Relaxed surfaces of RbN12Hf8Nb3 (P-6m2)

Miller indices refer to the conventional cell with roughly a = 3.1 Å, c = 33.5 Å. A slab's termination, or an adsorbate's site, needn't be the most stable one. Unless it was free, the lattice is the bulk crystal's, which may come from another functional.

A (0001) slab (16 Hf, 24 N, 6 Nb and 2 Rb atoms), relaxed in r2SCAN:
48
Lattice="3.146 0 0 0 5.4491 0 0 0 49.4731" pbc="T T F"
Rb 1.573 0.836 8.034
N 0 1.795 10.236
N 1.573 4.568 10.284
Hf 1.573 2.736 11.173
Hf 0 5.447 11.262
N 1.573 0.924 12.714
N 0 3.622 12.701
Nb 0 1.823 14.026
Nb 1.573 4.54 14.029
N 1.573 0.912 15.382
N 0 3.635 15.379
Hf 0 0.003 16.725
Hf 1.573 2.727 16.726
N 0 1.819 17.958
N 1.573 4.544 17.957
Hf 1.573 0.911 19.377
Hf 0 3.636 19.377
N 0 1.819 20.779
N 1.573 4.544 20.779
Hf 0 0.003 22.051
Hf 1.573 2.728 22.05
N 1.573 0.911 23.372
N 0 3.636 23.372
Nb 0 1.82 24.736
Nb 1.573 4.544 24.737
N 1.573 0.911 26.101
N 0 3.636 26.101
Hf 0 0.003 27.423
Hf 1.573 2.727 27.422
N 0 1.819 28.694
N 1.573 4.544 28.694
Hf 1.573 0.911 30.096
Hf 0 3.636 30.096
N 0 1.819 31.516
N 1.573 4.544 31.515
Hf 0 0.003 32.747
Hf 1.573 2.728 32.748
N 1.573 0.911 34.094
N 0 3.636 34.091
Nb 0 1.816 35.444
Nb 1.573 4.548 35.447
N 1.573 0.898 36.772
N 0 3.649 36.759
Hf 1.573 2.722 38.211
Hf 0 0.011 38.3
N 0 1.844 39.189
N 1.573 4.52 39.237
Rb 0 3.56 41.439

A (10-10) slab (32 Hf, 48 N, 12 Nb and 4 Rb atoms), relaxed in r2SCAN with the first 48 atoms held:
96
Lattice="3.146 0 0 0 33.5731 0 0 0 27.7063" pbc="T T F"
Rb 1.573 0 11.583
N 1.573 4.734 11.583
N 1.573 7.407 11.583
Hf 1.573 11.428 11.583
N 1.573 15.427 11.583
N 1.573 18.146 11.583
Hf 1.573 22.146 11.583
N 1.573 26.166 11.583
N 1.573 28.839 11.583
Hf 0 3.3 12.491
Hf 0 8.777 12.491
Hf 0 14.094 12.491
Hf 0 19.479 12.491
Hf 0 24.796 12.491
Hf 0 30.273 12.491
N 1.573 2.281 13.399
Nb 1.573 6.066 13.399
N 1.573 10.012 13.399
N 1.573 12.825 13.399
Nb 1.573 16.787 13.399
N 1.573 20.748 13.399
N 1.573 23.561 13.399
Nb 1.573 27.507 13.399
N 1.573 31.292 13.399
Rb 0 0 14.307
N 0 4.734 14.307
N 0 7.407 14.307
Hf 0 11.428 14.307
N 0 15.427 14.307
N 0 18.146 14.307
Hf 0 22.146 14.307
N 0 26.166 14.307
N 0 28.839 14.307
Hf 1.573 3.3 15.215
Hf 1.573 8.777 15.215
Hf 1.573 14.094 15.215
Hf 1.573 19.479 15.215
Hf 1.573 24.796 15.215
Hf 1.573 30.273 15.215
N 0 2.281 16.124
Nb 0 6.066 16.124
N 0 10.012 16.124
N 0 12.825 16.124
Nb 0 16.787 16.124
N 0 20.748 16.124
N 0 23.561 16.124
Nb 0 27.507 16.124
N 0 31.292 16.124
Nb 1.573 6.199 8.238
Nb 1.573 27.374 8.238
Nb 1.573 16.787 8.292
N 0 4.832 8.891
N 0 7.524 8.925
N 0 15.412 8.934
N 0 18.161 8.934
N 0 26.049 8.925
N 0 28.741 8.891
Hf 1.573 3.548 9.812
Hf 1.573 8.721 9.836
Hf 1.573 14.179 9.833
Hf 1.573 19.394 9.833
Hf 1.573 24.852 9.836
Hf 1.573 30.025 9.812
N 0 2.416 10.576
N 0 31.157 10.576
Nb 0 6.119 10.745
N 0 10.003 10.67
N 0 12.876 10.657
N 0 20.697 10.657
N 0 23.57 10.67
Nb 0 27.454 10.745
Nb 0 16.787 10.769
N 1.573 4.767 16.905
N 1.573 28.806 16.905
N 1.573 7.496 17.026
Hf 1.573 11.427 17.002
Hf 1.573 22.146 17.002
N 1.573 26.077 17.026
N 1.573 15.371 17.058
N 1.573 18.202 17.058
Rb 1.573 0 17.183
Hf 0 8.808 17.884
Hf 0 14.063 17.886
Hf 0 19.511 17.886
Hf 0 24.765 17.884
Hf 0 3.209 18
Hf 0 30.364 18
N 1.573 2.3 18.868
N 1.573 9.985 18.89
N 1.573 12.86 18.887
N 1.573 20.713 18.887
N 1.573 23.588 18.89
N 1.573 31.273 18.868
Hf 0 11.427 19.56
Hf 0 22.146 19.56
Rb 0 0 20.243

A (10-11) slab (32 Hf, 48 N, 12 Nb and 4 Rb atoms), relaxed in r2SCAN with the first 41 atoms held:
96
Lattice="3.146 0 0 1.573 33.6834 0 0 0 28.9682" pbc="T T F"
Hf 3.146 2.849 12.252
N 1.573 15.009 12.328
Nb 3.146 27.123 12.4
N 1.573 17.72 12.548
Hf 3.146 8.307 12.695
N 3.146 30.895 12.706
Hf 1.573 21.706 12.871
N 1.573 1.76 13.075
Hf 3.146 13.607 13.125
N 1.573 25.713 13.197
Nb 1.573 5.532 13.381
N 1.573 28.377 13.413
Hf 3.146 18.974 13.561
N 1.573 9.465 13.7
Rb 1.573 33.096 13.796
N 1.573 12.269 13.928
Hf 3.146 24.274 13.991
N 3.146 4.131 14.179
Nb 1.573 16.217 14.248
N 3.146 6.795 14.395
Hf 3.146 29.733 14.434
N 1.573 20.165 14.569
Hf 3.146 10.802 14.72
N 1.573 22.97 14.796
Hf 1.573 2.629 14.968
N 3.146 14.789 15.044
Nb 1.573 26.902 15.115
N 3.146 17.499 15.264
Hf 1.573 8.087 15.411
N 1.573 30.675 15.422
Hf 3.146 21.485 15.587
N 3.146 1.539 15.791
Hf 1.573 13.387 15.841
N 3.146 25.493 15.912
Nb 3.146 5.312 16.097
N 3.146 28.157 16.128
Hf 1.573 18.754 16.277
N 3.146 9.244 16.416
Rb 3.146 32.875 16.511
N 3.146 12.049 16.644
Hf 1.573 24.054 16.707
Nb 1.573 6.145 8.229
N 3.146 4.74 8.77
N 3.146 7.405 9.025
Nb 1.573 16.656 9.155
Hf 1.573 3.418 9.585
N 3.146 15.235 9.678
N 3.146 17.966 9.91
Hf 1.573 8.528 10.011
Nb 1.573 27.29 9.952
N 3.146 2.174 10.219
Rb 3.146 33.515 10.362
Hf 1.573 13.934 10.473
N 3.146 25.875 10.511
Nb 3.146 5.865 10.734
N 3.146 28.579 10.769
Hf 1.573 19.117 10.911
N 3.146 9.711 10.974
N 3.146 12.562 11.166
Hf 1.573 24.604 11.348
N 1.573 4.392 11.451
Nb 3.146 16.441 11.629
N 1.573 7.114 11.67
Hf 1.573 29.827 11.747
N 3.146 20.354 11.833
Hf 1.573 11.069 11.92
N 3.146 23.238 12.067
N 1.573 3.969 16.751
Nb 3.146 15.994 16.948
N 1.573 6.666 17.112
N 3.146 19.907 17.308
Hf 1.573 29.599 17.262
Hf 1.573 10.584 17.407
N 3.146 22.747 17.537
Hf 3.146 2.309 17.741
N 1.573 14.505 17.774
Nb 3.146 26.677 17.793
N 1.573 17.323 18
Hf 3.146 7.903 18.074
N 3.146 30.471 18.244
Hf 1.573 21.249 18.282
N 1.573 1.362 18.526
Hf 3.146 13.14 18.501
N 1.573 25.153 18.61
N 1.573 27.865 18.643
Hf 3.146 18.541 18.954
N 1.573 8.996 19.171
N 1.573 11.861 19.402
Hf 3.146 23.8 19.372
Hf 3.146 10.378 19.955
N 1.573 19.665 20.045
Hf 3.146 29.276 20.002
Rb 1.573 32.741 20.023
N 1.573 22.533 20.273
Hf 3.146 21.036 20.825
N 1.573 29.987 20.919

A (10-12) slab (32 Hf, 48 N, 12 Nb and 4 Rb atoms), relaxed in r2SCAN with the first 42 atoms held:
96
Lattice="3.146 0 0 0 34.0124 0 0 0 28.9813" pbc="T T F"
N 1.573 8.864 12.243
N 0 3.509 12.294
Hf 1.573 21.132 12.394
Nb 0 26.569 12.357
N 0 6.147 12.722
N 1.573 11.641 12.694
Hf 0 18.354 12.864
Hf 1.573 1.948 12.961
N 1.573 25.101 13.039
N 0 30.306 12.963
Nb 1.573 15.551 13.329
Hf 0 10.116 13.367
N 1.573 27.739 13.467
N 0 0.797 13.694
Hf 0 23.603 13.715
Hf 1.573 7.354 13.838
N 0 14.064 14.007
N 1.573 19.461 13.963
Rb 1.573 32.412 14.225
Nb 0 4.533 14.301
N 0 16.748 14.443
N 1.573 22.239 14.414
Hf 0 29.009 14.593
Hf 1.573 12.603 14.69
N 0 8.427 14.933
N 1.573 3.073 14.984
Nb 1.573 26.133 15.046
Hf 0 20.696 15.084
N 1.573 5.711 15.412
N 0 11.205 15.383
Hf 1.573 17.918 15.553
Hf 0 1.512 15.65
N 0 24.664 15.728
N 1.573 29.869 15.653
Nb 0 15.115 16.018
Hf 1.573 9.679 16.056
N 0 27.302 16.156
N 1.573 0.36 16.384
Hf 1.573 23.167 16.405
Hf 0 6.917 16.528
N 1.573 13.627 16.697
N 0 19.025 16.653
Nb 1.573 16.403 8.303
N 0 14.942 8.722
N 0 17.644 9.147
Nb 0 5.488 9.208
Hf 1.573 13.554 9.419
N 1.573 4.058 9.637
N 0 12.106 9.9
Nb 1.573 26.931 9.93
N 1.573 6.68 10.101
Hf 1.573 18.725 10.22
Hf 0 2.685 10.351
N 0 25.477 10.374
Hf 1.573 10.686 10.705
Nb 0 15.998 10.75
N 0 28.15 10.848
N 1.573 1.4 10.883
Rb 0 33.077 10.895
Hf 0 7.865 11.031
Hf 1.573 24.143 11.106
N 1.573 14.496 11.334
N 0 19.872 11.255
Nb 1.573 5.043 11.696
N 0 22.727 11.717
N 1.573 17.232 11.756
Hf 1.573 29.313 11.927
Hf 0 13.025 12.017
Nb 1.573 4.119 16.978
N 0 21.807 17.133
N 1.573 16.367 17.162
Rb 0 31.976 17.196
Hf 0 12.153 17.336
Hf 1.573 28.642 17.399
N 0 2.726 17.532
N 1.573 8.02 17.635
Nb 0 25.693 17.699
Hf 1.573 20.258 17.75
N 0 5.39 18.07
N 1.573 10.832 18.183
Hf 0 17.523 18.197
Hf 1.573 1.022 18.392
N 1.573 24.115 18.389
N 0 29.423 18.459
Hf 0 9.28 18.649
N 1.573 26.808 18.644
Hf 0 22.71 19.046
N 0 0.036 19.139
Hf 1.573 6.624 19.229
N 1.573 18.539 19.38
N 1.573 21.377 19.84
N 0 7.682 20.012
Hf 0 28.105 20.115
Hf 0 19.843 20.272
Rb 1.573 31.553 20.531
N 1.573 28.757 21.083

A (10-13) slab (32 Hf, 48 N, 12 Nb and 4 Rb atoms), relaxed in r2SCAN with the first 41 atoms held:
96
Lattice="3.146 0 0 1.573 34.5537 0 0 0 27.6449" pbc="T T F"
Hf 3.146 22.804 11.721
N 3.146 7.579 11.753
Hf 1.573 11.761 11.837
N 1.573 26.946 11.795
Hf 3.146 0.629 11.931
N 3.146 15.913 11.913
N 1.573 4.834 12.019
N 1.573 21.389 12.311
N 3.146 10.313 12.419
N 3.146 33.977 12.572
Hf 3.146 19.798 12.859
Rb 1.573 31.546 12.915
Hf 1.573 8.74 12.971
Hf 3.146 28.124 13.016
Hf 1.573 16.992 13.11
Hf 3.146 5.95 13.226
Nb 1.573 25.222 13.244
Nb 3.146 14.162 13.356
Nb 1.573 3.101 13.467
N 3.146 23.705 13.81
N 1.573 12.626 13.917
N 3.146 1.592 14.034
N 1.573 28.9 14.14
N 3.146 18.011 14.293
N 1.573 6.935 14.4
Hf 1.573 22.159 14.368
N 3.146 26.302 14.442
Hf 3.146 11.116 14.484
N 1.573 15.268 14.56
Hf 3.146 34.538 14.578
N 3.146 4.189 14.667
N 3.146 20.744 14.958
N 1.573 9.669 15.066
N 1.573 33.333 15.219
Hf 1.573 19.154 15.506
Hf 3.146 8.096 15.618
Rb 3.146 30.902 15.562
Hf 1.573 27.48 15.664
Hf 3.146 16.348 15.757
Hf 1.573 5.305 15.873
Nb 3.146 24.578 15.892
Nb 1.573 26.317 8.215
Nb 3.146 15.373 8.395
Nb 1.573 4.451 8.46
N 3.146 24.858 8.557
N 1.573 13.895 8.71
N 3.146 2.989 8.777
Hf 1.573 23.451 9.159
N 3.146 27.453 9.185
Hf 3.146 12.459 9.297
N 1.573 16.537 9.333
Hf 1.573 1.565 9.379
N 3.146 5.571 9.446
N 3.146 21.988 9.568
Rb 3.146 32.456 9.644
N 1.573 10.983 9.657
N 3.146 0.238 9.817
Hf 1.573 20.516 10.263
Hf 1.573 28.535 10.324
Hf 3.146 9.521 10.362
Hf 3.146 17.671 10.36
Hf 1.573 6.676 10.469
Nb 3.146 25.787 10.66
Nb 1.573 14.816 10.815
Nb 3.146 3.815 10.904
N 1.573 24.293 11.157
N 3.146 13.28 11.28
N 3.146 29.482 11.341
N 1.573 2.247 11.369
N 1.573 18.628 11.663
Nb 1.573 13.509 15.988
Nb 3.146 2.473 16.104
N 1.573 22.926 16.432
N 1.573 1.037 16.545
N 3.146 11.914 16.563
N 3.146 28.216 16.787
N 1.573 25.594 16.892
N 1.573 17.356 16.953
Hf 3.146 21.461 16.974
N 3.146 6.311 17.063
Hf 1.573 10.436 17.088
N 3.146 14.661 17.179
N 1.573 3.654 17.287
Hf 1.573 33.802 17.262
N 1.573 20.108 17.725
N 3.146 9.061 17.838
N 3.146 32.742 17.893
Hf 3.146 18.505 18.063
Hf 1.573 7.479 18.174
Hf 1.573 15.813 18.427
Hf 3.146 26.853 18.385
Hf 3.146 4.791 18.542
Rb 1.573 30.264 18.993
N 3.146 16.803 19.295
N 1.573 5.779 19.409
N 1.573 27.433 19.397
